Relaxed surfaces of NiSiNa2O4 (P2/m)

Miller indices refer to the conventional cell with roughly a = 5.0 Å, b = 2.9 Å, c = 5.5 Å, beta = 107.7°. A slab's termination, or an adsorbate's site, needn't be the most stable one. Unless it was free, the lattice is the bulk crystal's, which may come from another functional.

A (111) slab (20 Na, 10 Ni, 40 O and 10 Si atoms), relaxed in r2SCAN:
80
Lattice="6.1762 0 0 0.0873 11.6945 0 0 0 23.687" pbc="T T F"
Na 4.661 4.591 7.005
Na 4.704 10.438 7.005
O 2.33 2.431 7.212
O 2.374 8.278 7.212
Na 4.578 1.495 7.337
Na 4.621 7.342 7.337
O 0.305 0.201 7.401
O 0.349 6.048 7.401
Ni 1.38 4.171 7.631
O 2.863 5.707 7.551
Ni 1.423 10.018 7.631
O 2.906 11.554 7.551
Si 1.679 1.044 7.792
Si 1.722 6.891 7.792
O 5.91 3.108 7.961
O 5.953 8.955 7.961
O 1.52 1.301 9.447
O 1.564 7.148 9.447
Na 3.111 2.899 9.581
O 1.219 4.095 9.628
Na 3.154 8.746 9.581
O 1.262 9.942 9.628
Si 5.994 3.053 9.653
Ni 0.089 5.813 9.738
Si 6.038 8.9 9.653
Ni 0.133 11.66 9.738
O 5.035 1.623 9.788
Na 3.317 5.813 9.79
O 5.079 7.47 9.788
Na 3.361 11.661 9.79
O 4.835 4.31 10.028
O 4.878 10.158 10.028
O 6.14 3.004 11.594
O 6.184 8.851 11.594
Na 1.766 1.407 11.844
Ni 4.854 1.407 11.844
Na 1.788 4.33 11.844
Si 4.876 4.33 11.844
O 6.119 5.618 11.76
Na 1.809 7.254 11.844
Ni 4.897 7.254 11.844
Na 1.831 10.177 11.843
Si 4.919 10.178 11.843
O 6.162 11.465 11.76
O 3.632 3.043 11.927
O 3.676 8.89 11.927
O 3.611 5.657 12.093
O 3.655 11.504 12.093
O 4.916 4.35 13.659
O 4.96 10.197 13.659
O 4.673 1.191 13.899
Na 0.258 2.847 13.897
Ni 3.486 2.847 13.949
O 4.716 7.038 13.899
Na 0.301 8.694 13.897
Ni 3.529 8.695 13.949
Si 3.757 5.608 14.034
Si 3.801 11.455 14.034
O 2.356 4.565 14.059
Na 0.464 5.761 14.106
O 2.4 10.412 14.059
Na 0.508 11.609 14.106
O 2.011 1.512 14.24
O 2.055 7.359 14.24
O 3.841 5.552 15.726
O 3.885 11.4 15.726
Si 1.853 1.769 15.895
Si 1.896 7.617 15.895
O 0.713 2.953 16.136
Ni 2.195 4.49 16.056
O 0.756 8.801 16.136
Ni 2.239 10.337 16.056
Na 5.13 1.318 16.35
O 3.226 2.612 16.286
Na 5.173 7.166 16.35
O 3.27 8.46 16.286
O 1.202 0.382 16.475
O 1.245 6.229 16.475
Na 5.09 4.07 16.682
Na 5.134 9.917 16.682
